Relaxed structures: Pm-3m CsHgF3(100) on P212121 BaGeO3(001)

5 cells of CsHgF3(100) on 4 of BaGeO3(001), with [010] along [100]; the film is strained by +0.5% and −0.3% in the plane and +0.1% along its normal. The learned potential PET-MAD placed the film on the substrate, for up to three pairs of terminations. DFT then relaxed up to 6 Å on each side of the interface, with the rest of the substrate held and the rest of the film rigid, and the same atoms of each slab alone.

The interface (24 Ba, 25 Cs, 75 F, 24 Ge, 25 Hg and 72 O atoms), relaxed in r2SCAN+rVV10:
245
Lattice="4.5937 0 0 0 22.8002 0 0 0 53.76" pbc="T T F"
O 1.079 5.239 7.026
O 1.079 10.939 7.026
O 1.079 16.639 7.026
O 1.079 22.339 7.026
Ba 3.303 1.008 7.429
Ba 3.303 6.708 7.429
Ba 3.303 12.408 7.429
Ba 3.303 18.108 7.429
O 1.075 2.298 7.957
O 1.075 7.998 7.957
O 1.075 13.698 7.957
O 1.075 19.398 7.957
Ge 0.784 3.985 8.14
Ge 0.784 9.685 8.14
Ge 0.784 15.385 8.14
Ge 0.784 21.085 8.14
O 3.581 4.011 8.48
O 3.581 9.711 8.48
O 3.581 15.411 8.48
O 3.581 21.111 8.48
O 1.282 4.425 9.841
O 1.282 10.125 9.841
O 1.282 15.825 9.841
O 1.282 21.525 9.841
Ge 3.059 4.561 10.109
Ge 3.059 10.261 10.109
Ge 3.059 15.961 10.109
Ge 3.059 21.661 10.109
O 3.354 0.567 10.193
O 3.354 6.267 10.193
O 3.354 11.968 10.193
O 3.354 17.668 10.193
Ba 0.997 1.797 10.914
Ba 0.997 7.497 10.914
Ba 0.997 13.197 10.914
Ba 0.997 18.897 10.914
O 3.405 3.496 11.413
O 3.405 9.196 11.413
O 3.405 14.896 11.413
O 3.405 20.596 11.413
O 1.17 0.644 13.287
O 1.17 6.344 13.287
O 1.17 12.044 13.287
O 1.17 17.744 13.287
Ba 3.554 4.665 13.764
Ba 3.554 10.365 13.764
Ba 3.554 16.065 13.764
Ba 3.554 21.765 13.764
O 1.196 3.449 14.418
O 1.196 9.149 14.418
O 1.196 14.849 14.418
O 1.196 20.549 14.418
Ge 1.488 1.754 14.567
Ge 1.488 7.454 14.567
Ge 1.488 13.154 14.567
Ge 1.488 18.854 14.567
O 3.272 1.648 14.884
O 3.272 7.348 14.884
O 3.272 13.048 14.884
O 3.272 18.748 14.884
O 0.975 1.202 16.209
O 0.975 6.902 16.209
O 0.975 12.602 16.209
O 0.975 18.302 16.209
Ge 3.785 1.097 16.526
Ge 3.785 6.797 16.526
Ge 3.785 12.497 16.526
Ge 3.785 18.197 16.526
O 3.493 5.101 16.675
O 3.493 10.802 16.675
O 3.493 16.502 16.675
O 3.493 22.202 16.675
Ba 1.257 3.885 17.33
Ba 1.257 9.585 17.33
Ba 1.257 15.285 17.33
Ba 1.257 20.985 17.33
O 3.467 2.206 17.806
O 3.467 7.906 17.806
O 3.467 13.606 17.806
O 3.467 19.306 17.806
O 1.125 4.897 19.68
O 1.087 10.765 19.707
O 1.04 16.665 19.824
O 1.142 22.145 19.786
Ba 3.333 6.727 20.13
Ba 3.351 12.405 20.073
O 1.128 13.754 20.128
Ba 3.263 1.089 20.174
Ba 3.301 18.177 20.195
O 1.091 7.911 20.49
Ge 0.778 15.271 20.815
Ge 0.78 9.546 20.877
Ge 0.766 3.906 21.026
O 1.039 2.196 21.082
O 1.047 19.491 21.103
O 3.59 9.564 21.208
O 3.603 15.165 21.187
Ge 0.816 21.202 21.196
O 3.572 4.051 21.281
O 3.666 21.533 21.551
O 1.299 15.477 22.546
O 1.279 4.583 22.608
O 1.286 9.992 22.559
Ge 3.06 10.211 22.777
Ge 3.067 15.697 22.802
O 1.364 21.824 22.797
Ge 3.057 4.736 22.863
O 3.344 11.901 22.867
O 3.361 17.39 22.864
O 3.375 6.406 23.016
Ge 3.086 21.636 23.252
Ba 1.019 18.473 23.653
O 3.432 0.396 23.97
Ba 1.049 2.073 24.019
Ba 0.988 12.815 24.041
O 3.452 14.548 24.043
O 3.355 20.129 24.047
O 3.4 3.608 24.131
O 3.432 9.161 24.106
Ba 1.02 7.459 24.185
F 1.121 5.29 25.746
F 2.697 17.012 25.765
F 3.264 12.188 25.921
Hg 3.417 4.899 26.049
F 3.423 7.163 26.112
Hg 3.368 9.813 26.144
Hg 3.402 0.44 26.216
F 1.075 9.403 26.19
Hg 3.295 14.734 26.17
F 0.878 19.058 26.224
Hg 3.195 19.163 26.183
F 1.104 0.788 26.261
F 1 14.188 26.301
F 3.423 2.725 26.647
F 3.302 21.177 27.027
F 3.357 9.931 28.339
F 3.313 14.509 28.336
F 3.372 5.22 28.396
Cs 1.073 7.337 28.388
Cs 1.052 12.072 28.394
Cs 1.018 16.706 28.439
F 3.382 0.67 28.479
Cs 1.092 2.892 28.534
F 3.308 18.624 28.452
Cs 1.019 21.196 28.668
F 1.047 0.65 30.695
Hg 3.344 0.65 30.695
F 3.344 2.93 30.695
F 1.047 5.21 30.695
Hg 3.344 5.21 30.695
F 3.344 7.49 30.695
F 1.047 9.77 30.695
Hg 3.344 9.77 30.695
F 3.344 12.05 30.695
F 1.047 14.33 30.695
Hg 3.344 14.33 30.695
F 3.344 16.61 30.695
F 1.047 18.89 30.695
Hg 3.344 18.89 30.695
F 3.344 21.171 30.695
F 3.344 0.65 32.983
Cs 1.047 2.93 32.983
F 3.344 5.21 32.983
Cs 1.047 7.49 32.983
F 3.344 9.77 32.983
Cs 1.047 12.05 32.983
F 3.344 14.33 32.983
Cs 1.047 16.61 32.983
F 3.344 18.89 32.983
Cs 1.047 21.171 32.983
F 1.047 0.65 35.272
Hg 3.344 0.65 35.272
F 3.344 2.93 35.272
F 1.047 5.21 35.272
Hg 3.344 5.21 35.272
F 3.344 7.49 35.272
F 1.047 9.77 35.272
Hg 3.344 9.77 35.272
F 3.344 12.05 35.272
F 1.047 14.33 35.272
Hg 3.344 14.33 35.272
F 3.344 16.61 35.272
F 1.047 18.89 35.272
Hg 3.344 18.89 35.272
F 3.344 21.171 35.272
F 3.344 0.65 37.56
Cs 1.047 2.93 37.56
F 3.344 5.21 37.56
Cs 1.047 7.49 37.56
F 3.344 9.77 37.56
Cs 1.047 12.05 37.56
F 3.344 14.33 37.56
Cs 1.047 16.61 37.56
F 3.344 18.89 37.56
Cs 1.047 21.171 37.56
F 1.047 0.65 39.849
Hg 3.344 0.65 39.849
F 3.344 2.93 39.849
F 1.047 5.21 39.849
Hg 3.344 5.21 39.849
F 3.344 7.49 39.849
F 1.047 9.77 39.849
Hg 3.344 9.77 39.849
F 3.344 12.05 39.849
F 1.047 14.33 39.849
Hg 3.344 14.33 39.849
F 3.344 16.61 39.849
F 1.047 18.89 39.849
Hg 3.344 18.89 39.849
F 3.344 21.171 39.849
F 3.341 0.646 42.135
Cs 1.043 2.927 42.084
F 3.341 5.207 42.135
Cs 1.043 7.487 42.084
F 3.341 9.767 42.135
Cs 1.043 12.047 42.084
F 3.341 14.327 42.135
Cs 1.043 16.608 42.084
F 3.341 18.887 42.135
Cs 1.043 21.168 42.084
F 1.046 0.64 44.374
Hg 3.342 0.653 44.426
F 3.336 2.932 44.369
F 1.046 5.2 44.374
Hg 3.342 5.213 44.426
F 3.336 7.492 44.369
F 1.046 9.76 44.374
Hg 3.342 9.773 44.426
F 3.336 12.052 44.369
F 1.046 14.32 44.374
Hg 3.342 14.333 44.426
F 3.336 16.612 44.369
F 1.046 18.88 44.374
Hg 3.342 18.893 44.426
F 3.336 21.172 44.369
Cs 1.042 2.928 46.454
Cs 1.042 7.488 46.454
Cs 1.042 12.048 46.454
Cs 1.042 16.608 46.454
Cs 1.042 21.168 46.454
F 3.337 0.651 46.668
F 3.337 5.211 46.668
F 3.337 9.771 46.668
F 3.337 14.332 46.668
F 3.337 18.892 46.668

The strained slab of Pm-3m CsHgF3(100) alone (25 Cs, 75 F and 25 Hg atoms), relaxed in r2SCAN+rVV10:
125
Lattice="4.5937 0 0 0 22.8002 0 0 0 33.6" pbc="T T F"
Hg 3.341 0.643 6.547
F 3.341 2.922 6.549
Hg 3.341 5.203 6.547
F 3.341 7.483 6.549
Hg 3.341 9.763 6.547
F 3.341 12.043 6.549
Hg 3.341 14.323 6.547
F 3.341 16.602 6.549
Hg 3.341 18.883 6.547
F 3.341 21.163 6.549
F 1.044 0.643 6.567
F 1.044 5.203 6.567
F 1.044 9.763 6.567
F 1.044 14.323 6.567
F 1.044 18.883 6.567
F 3.342 0.642 8.825
Cs 1.045 2.924 8.817
F 3.342 5.202 8.825
Cs 1.045 7.484 8.817
F 3.342 9.762 8.825
Cs 1.045 12.044 8.817
F 3.342 14.322 8.825
Cs 1.045 16.604 8.817
F 3.342 18.882 8.825
Cs 1.045 21.164 8.817
F 1.047 0.645 11.111
Hg 3.344 0.645 11.111
F 3.344 2.925 11.111
F 1.047 5.205 11.111
Hg 3.344 5.205 11.111
F 3.344 7.485 11.111
F 1.047 9.765 11.111
Hg 3.344 9.765 11.111
F 3.344 12.045 11.111
F 1.047 14.325 11.111
Hg 3.344 14.325 11.111
F 3.344 16.605 11.111
F 1.047 18.885 11.111
Hg 3.344 18.885 11.111
F 3.344 21.165 11.111
F 3.344 0.645 13.399
Cs 1.047 2.925 13.399
F 3.344 5.205 13.399
Cs 1.047 7.485 13.399
F 3.344 9.765 13.399
Cs 1.047 12.045 13.399
F 3.344 14.325 13.399
Cs 1.047 16.605 13.399
F 3.344 18.885 13.399
Cs 1.047 21.165 13.399
F 1.047 0.645 15.688
Hg 3.344 0.645 15.688
F 3.344 2.925 15.688
F 1.047 5.205 15.688
Hg 3.344 5.205 15.688
F 3.344 7.485 15.688
F 1.047 9.765 15.688
Hg 3.344 9.765 15.688
F 3.344 12.045 15.688
F 1.047 14.325 15.688
Hg 3.344 14.325 15.688
F 3.344 16.605 15.688
F 1.047 18.885 15.688
Hg 3.344 18.885 15.688
F 3.344 21.165 15.688
F 3.344 0.645 17.976
Cs 1.047 2.925 17.976
F 3.344 5.205 17.976
Cs 1.047 7.485 17.976
F 3.344 9.765 17.976
Cs 1.047 12.045 17.976
F 3.344 14.325 17.976
Cs 1.047 16.605 17.976
F 3.344 18.885 17.976
Cs 1.047 21.165 17.976
F 1.047 0.645 20.264
Hg 3.344 0.645 20.264
F 3.344 2.925 20.264
F 1.047 5.205 20.264
Hg 3.344 5.205 20.264
F 3.344 7.485 20.264
F 1.047 9.765 20.264
Hg 3.344 9.765 20.264
F 3.344 12.045 20.264
F 1.047 14.325 20.264
Hg 3.344 14.325 20.264
F 3.344 16.605 20.264
F 1.047 18.885 20.264
Hg 3.344 18.885 20.264
F 3.344 21.165 20.264
Cs 1.044 2.922 22.5
Cs 1.044 7.482 22.5
Cs 1.044 12.042 22.5
Cs 1.044 16.602 22.5
Cs 1.044 21.162 22.5
F 3.342 0.641 22.551
F 3.342 5.202 22.551
F 3.342 9.761 22.551
F 3.342 14.322 22.551
F 3.342 18.882 22.551
F 1.046 0.635 24.79
Hg 3.342 0.648 24.842
F 3.336 2.927 24.785
F 1.046 5.195 24.79
Hg 3.342 5.208 24.842
F 3.336 7.487 24.785
F 1.046 9.755 24.79
Hg 3.342 9.768 24.842
F 3.336 12.047 24.785
F 1.046 14.315 24.79
Hg 3.342 14.328 24.842
F 3.336 16.607 24.785
F 1.046 18.875 24.79
Hg 3.342 18.888 24.842
F 3.336 21.167 24.785
Cs 1.042 2.923 26.869
Cs 1.042 7.483 26.869
Cs 1.042 12.043 26.869
Cs 1.042 16.603 26.869
Cs 1.042 21.163 26.869
F 3.337 0.646 27.084
F 3.337 5.206 27.084
F 3.337 9.766 27.084
F 3.337 14.326 27.084
F 3.337 18.886 27.084

The interface (24 Ba, 25 Cs, 75 F, 24 Ge, 25 Hg and 72 O atoms), relaxed in r2SCAN+rVV10:
245
Lattice="4.5937 0 0 0 22.8002 0 0 0 53.76" pbc="T T F"
O 1.079 5.239 6.886
O 1.079 10.939 6.886
O 1.079 16.639 6.886
O 1.079 22.339 6.886
Ba 3.303 1.008 7.289
Ba 3.303 6.708 7.289
Ba 3.303 12.408 7.289
Ba 3.303 18.108 7.289
O 1.075 2.298 7.817
O 1.075 7.998 7.817
O 1.075 13.698 7.817
O 1.075 19.398 7.817
Ge 0.784 3.985 8.001
Ge 0.784 9.685 8.001
Ge 0.784 15.385 8.001
Ge 0.784 21.085 8.001
O 3.581 4.011 8.34
O 3.581 9.711 8.34
O 3.581 15.411 8.34
O 3.581 21.111 8.34
O 1.282 4.425 9.701
O 1.282 10.125 9.701
O 1.282 15.825 9.701
O 1.282 21.525 9.701
Ge 3.059 4.561 9.969
Ge 3.059 10.261 9.969
Ge 3.059 15.961 9.969
Ge 3.059 21.661 9.969
O 3.354 0.567 10.053
O 3.354 6.267 10.053
O 3.354 11.968 10.053
O 3.354 17.668 10.053
Ba 0.997 1.797 10.774
Ba 0.997 7.497 10.774
Ba 0.997 13.197 10.774
Ba 0.997 18.897 10.774
O 3.405 3.496 11.273
O 3.405 9.196 11.273
O 3.405 14.896 11.273
O 3.405 20.596 11.273
O 1.17 0.644 13.147
O 1.17 6.344 13.147
O 1.17 12.044 13.147
O 1.17 17.744 13.147
Ba 3.554 4.665 13.624
Ba 3.554 10.365 13.624
Ba 3.554 16.065 13.624
Ba 3.554 21.765 13.624
O 1.196 3.449 14.278
O 1.196 9.149 14.278
O 1.196 14.849 14.278
O 1.196 20.549 14.278
Ge 1.488 1.754 14.427
Ge 1.488 7.454 14.427
Ge 1.488 13.154 14.427
Ge 1.488 18.854 14.427
O 3.272 1.648 14.745
O 3.272 7.348 14.745
O 3.272 13.048 14.745
O 3.272 18.748 14.745
O 0.975 1.202 16.069
O 0.975 6.902 16.069
O 0.975 12.602 16.069
O 0.975 18.302 16.069
Ge 3.785 1.097 16.387
Ge 3.785 6.797 16.387
Ge 3.785 12.497 16.387
Ge 3.785 18.197 16.387
O 3.493 5.101 16.535
O 3.493 10.802 16.535
O 3.493 16.502 16.535
O 3.493 22.202 16.535
Ba 1.257 3.885 17.19
Ba 1.257 9.585 17.19
Ba 1.257 15.285 17.19
Ba 1.257 20.985 17.19
O 3.467 2.206 17.666
O 3.467 7.906 17.666
O 3.467 13.606 17.666
O 3.467 19.306 17.666
O 1.089 5.028 19.544
O 1.075 10.776 19.511
O 1.081 16.502 19.524
O 1.107 22.141 19.575
Ba 3.285 6.731 20.015
Ba 3.283 12.455 20.002
Ba 3.277 1.039 20.055
Ba 3.278 18.184 20.055
O 1.046 7.962 20.649
O 1.041 13.68 20.642
O 1.043 2.257 20.788
Ge 0.752 3.959 20.848
Ge 0.74 9.655 20.768
Ge 0.741 15.375 20.779
O 1.033 19.397 20.811
Ge 0.767 21.106 20.915
O 3.55 9.762 21.043
O 3.551 15.494 21.044
O 3.565 4.104 21.126
O 3.591 21.317 21.21
O 1.256 10.198 22.407
O 1.256 15.887 22.426
O 1.27 4.546 22.468
O 1.296 21.672 22.532
Ge 3.05 10.248 22.709
Ge 3.049 15.93 22.727
Ge 3.06 4.58 22.797
O 3.352 11.927 22.919
Ge 3.072 21.672 22.921
O 3.356 6.26 23.036
O 3.353 17.606 22.953
O 3.364 0.53 23.294
Ba 1.003 13.152 23.518
Ba 1.004 7.554 23.554
Ba 1.008 18.806 23.597
Ba 1.011 1.895 23.663
O 3.357 9.067 23.901
O 3.359 14.684 23.852
O 3.363 3.407 23.997
O 3.363 20.348 23.959
F 1.053 2.942 26.24
F 1.051 7.691 26.183
F 1.058 12.661 26.178
F 1.063 17.543 26.197
Cs 3.382 5.418 26.367
F 1.073 21.755 26.413
Cs 3.386 10.282 26.498
Cs 3.354 0.988 26.6
Cs 3.367 15 26.625
Cs 3.355 19.579 26.716
Hg 1.067 3.379 28.494
F 1.077 5.638 28.46
Hg 1.073 7.93 28.453
F 3.369 7.964 28.519
F 1.081 10.251 28.492
Hg 1.07 12.562 28.477
Hg 1.064 17.161 28.486
F 3.363 3.41 28.588
F 3.366 12.585 28.565
F 1.069 14.875 28.57
Hg 1.062 21.684 28.607
F 3.361 17.157 28.651
F 1.062 1.163 28.782
F 1.061 19.389 28.769
F 3.359 21.707 28.803
F 1.065 3.522 30.801
Cs 3.363 5.696 30.809
F 1.068 7.992 30.751
Cs 3.364 10.25 30.809
F 1.066 12.519 30.76
Cs 3.362 14.846 30.849
F 1.064 17.038 30.795
F 1.063 21.655 30.835
Cs 3.361 1.18 30.896
Cs 3.36 19.378 30.904
F 1.065 1.15 33.069
Hg 1.065 3.43 33.069
F 3.362 3.43 33.069
F 1.065 5.71 33.069
Hg 1.065 7.99 33.069
F 3.362 7.99 33.069
F 1.065 10.27 33.069
Hg 1.065 12.55 33.069
F 3.362 12.55 33.069
F 1.065 14.83 33.069
Hg 1.065 17.11 33.069
F 3.362 17.11 33.069
F 1.065 19.39 33.069
Hg 1.065 21.67 33.069
F 3.362 21.67 33.069
Cs 3.362 1.15 35.358
F 1.065 3.43 35.358
Cs 3.362 5.71 35.358
F 1.065 7.99 35.358
Cs 3.362 10.27 35.358
F 1.065 12.55 35.358
Cs 3.362 14.83 35.358
F 1.065 17.11 35.358
Cs 3.362 19.39 35.358
F 1.065 21.67 35.358
F 1.065 1.15 37.646
Hg 1.065 3.43 37.646
F 3.362 3.43 37.646
F 1.065 5.71 37.646
Hg 1.065 7.99 37.646
F 3.362 7.99 37.646
F 1.065 10.27 37.646
Hg 1.065 12.55 37.646
F 3.362 12.55 37.646
F 1.065 14.83 37.646
Hg 1.065 17.11 37.646
F 3.362 17.11 37.646
F 1.065 19.39 37.646
Hg 1.065 21.67 37.646
F 3.362 21.67 37.646
Cs 3.362 1.15 39.935
F 1.065 3.43 39.935
Cs 3.362 5.71 39.935
F 1.065 7.99 39.935
Cs 3.362 10.27 39.935
F 1.065 12.55 39.935
Cs 3.362 14.83 39.935
F 1.065 17.11 39.935
Cs 3.362 19.39 39.935
F 1.065 21.67 39.935
F 1.065 1.15 42.223
Hg 1.065 3.43 42.223
F 3.362 3.43 42.223
F 1.065 5.71 42.223
Hg 1.065 7.99 42.223
F 3.362 7.99 42.223
F 1.065 10.27 42.223
Hg 1.065 12.55 42.223
F 3.362 12.55 42.223
F 1.065 14.83 42.223
Hg 1.065 17.11 42.223
F 3.362 17.11 42.223
F 1.065 19.39 42.223
Hg 1.065 21.67 42.223
F 3.362 21.67 42.223
F 1.063 3.424 44.494
F 1.063 7.984 44.494
F 1.063 12.544 44.494
F 1.063 17.104 44.494
F 1.063 21.664 44.494
Cs 3.359 1.147 44.56
Cs 3.359 5.707 44.56
Cs 3.359 10.267 44.56
Cs 3.359 14.827 44.56
Cs 3.359 19.387 44.56
F 1.06 1.151 46.808
Hg 1.061 3.43 46.813
F 3.36 3.425 46.789
F 1.06 5.71 46.808
Hg 1.061 7.99 46.813
F 3.36 7.985 46.789
F 1.06 10.271 46.808
F 3.36 12.545 46.789
Hg 1.061 12.55 46.813
F 1.06 14.831 46.808
Hg 1.061 17.111 46.813
F 3.36 17.105 46.789
F 1.06 19.391 46.808
Hg 1.061 21.671 46.813
F 3.36 21.665 46.789

The strained slab of Pm-3m CsHgF3(100) alone (25 Cs, 75 F and 25 Hg atoms), relaxed in r2SCAN+rVV10:
125
Lattice="4.5937 0 0 0 22.8002 0 0 0 33.6" pbc="T T F"
F 1.052 3.419 6.519
F 1.05 7.99 6.521
F 1.053 12.554 6.521
F 1.053 17.127 6.519
F 1.055 21.683 6.52
Cs 3.352 1.147 6.728
Cs 3.354 5.711 6.735
Cs 3.352 10.271 6.735
Cs 3.35 14.83 6.735
Cs 3.352 19.398 6.73
F 1.054 1.153 8.832
Hg 1.058 3.433 8.761
F 3.355 3.425 8.809
F 1.054 5.712 8.813
Hg 1.058 7.995 8.761
F 3.355 7.982 8.813
F 1.054 10.273 8.815
F 3.355 12.542 8.814
Hg 1.058 12.556 8.762
F 1.054 14.835 8.81
Hg 1.058 17.118 8.76
F 3.356 17.1 8.812
F 1.053 19.398 8.821
Hg 1.059 21.677 8.762
F 3.355 21.66 8.803
F 1.057 7.989 11.05
F 1.057 12.55 11.05
F 1.057 17.106 11.049
Cs 3.354 1.156 11.105
F 1.057 3.435 11.05
Cs 3.355 5.713 11.104
Cs 3.355 10.269 11.102
Cs 3.355 14.835 11.101
Cs 3.356 19.392 11.101
F 1.057 21.666 11.051
F 1.06 1.154 13.337
Hg 1.06 3.434 13.337
F 3.357 3.434 13.337
F 1.06 5.714 13.337
Hg 1.06 7.994 13.337
F 3.357 7.994 13.337
F 1.06 10.274 13.337
Hg 1.06 12.554 13.337
F 3.357 12.554 13.337
F 1.06 14.834 13.337
Hg 1.06 17.114 13.337
F 3.357 17.114 13.337
F 1.06 19.394 13.337
Hg 1.06 21.674 13.337
F 3.357 21.674 13.337
Cs 3.357 1.154 15.626
F 1.06 3.434 15.626
Cs 3.357 5.714 15.626
F 1.06 7.994 15.626
Cs 3.357 10.274 15.626
F 1.06 12.554 15.626
Cs 3.357 14.834 15.626
F 1.06 17.114 15.626
Cs 3.357 19.394 15.626
F 1.06 21.674 15.626
F 1.06 1.154 17.914
Hg 1.06 3.434 17.914
F 3.357 3.434 17.914
F 1.06 5.714 17.914
Hg 1.06 7.994 17.914
F 3.357 7.994 17.914
F 1.06 10.274 17.914
Hg 1.06 12.554 17.914
F 3.357 12.554 17.914
F 1.06 14.834 17.914
Hg 1.06 17.114 17.914
F 3.357 17.114 17.914
F 1.06 19.394 17.914
Hg 1.06 21.674 17.914
F 3.357 21.674 17.914
Cs 3.357 1.154 20.202
F 1.06 3.434 20.202
Cs 3.357 5.714 20.202
F 1.06 7.994 20.202
Cs 3.357 10.274 20.202
F 1.06 12.554 20.202
Cs 3.357 14.834 20.202
F 1.06 17.114 20.202
Cs 3.357 19.394 20.202
F 1.06 21.674 20.202
F 1.06 1.154 22.491
Hg 1.06 3.434 22.491
F 3.357 3.434 22.491
F 1.06 5.714 22.491
Hg 1.06 7.994 22.491
F 3.357 7.994 22.491
F 1.06 10.274 22.491
Hg 1.06 12.554 22.491
F 3.357 12.554 22.491
F 1.06 14.834 22.491
Hg 1.06 17.114 22.491
F 3.357 17.114 22.491
F 1.06 19.394 22.491
Hg 1.06 21.674 22.491
F 3.357 21.674 22.491
Cs 3.354 1.151 24.828
F 1.059 3.428 24.762
Cs 3.354 5.711 24.828
F 1.059 7.988 24.762
Cs 3.354 10.271 24.828
F 1.059 12.548 24.762
Cs 3.354 14.831 24.828
F 1.059 17.108 24.762
Cs 3.354 19.391 24.828
F 1.059 21.668 24.762
F 1.055 1.154 27.076
Hg 1.056 3.434 27.081
F 3.355 3.429 27.057
F 1.055 5.714 27.076
Hg 1.056 7.994 27.081
F 3.355 7.989 27.057
F 1.055 10.274 27.076
F 3.355 12.549 27.057
Hg 1.056 12.554 27.081
F 1.055 14.834 27.076
Hg 1.056 17.114 27.081
F 3.355 17.109 27.057
F 1.055 19.394 27.076
Hg 1.056 21.674 27.081
F 3.355 21.669 27.057
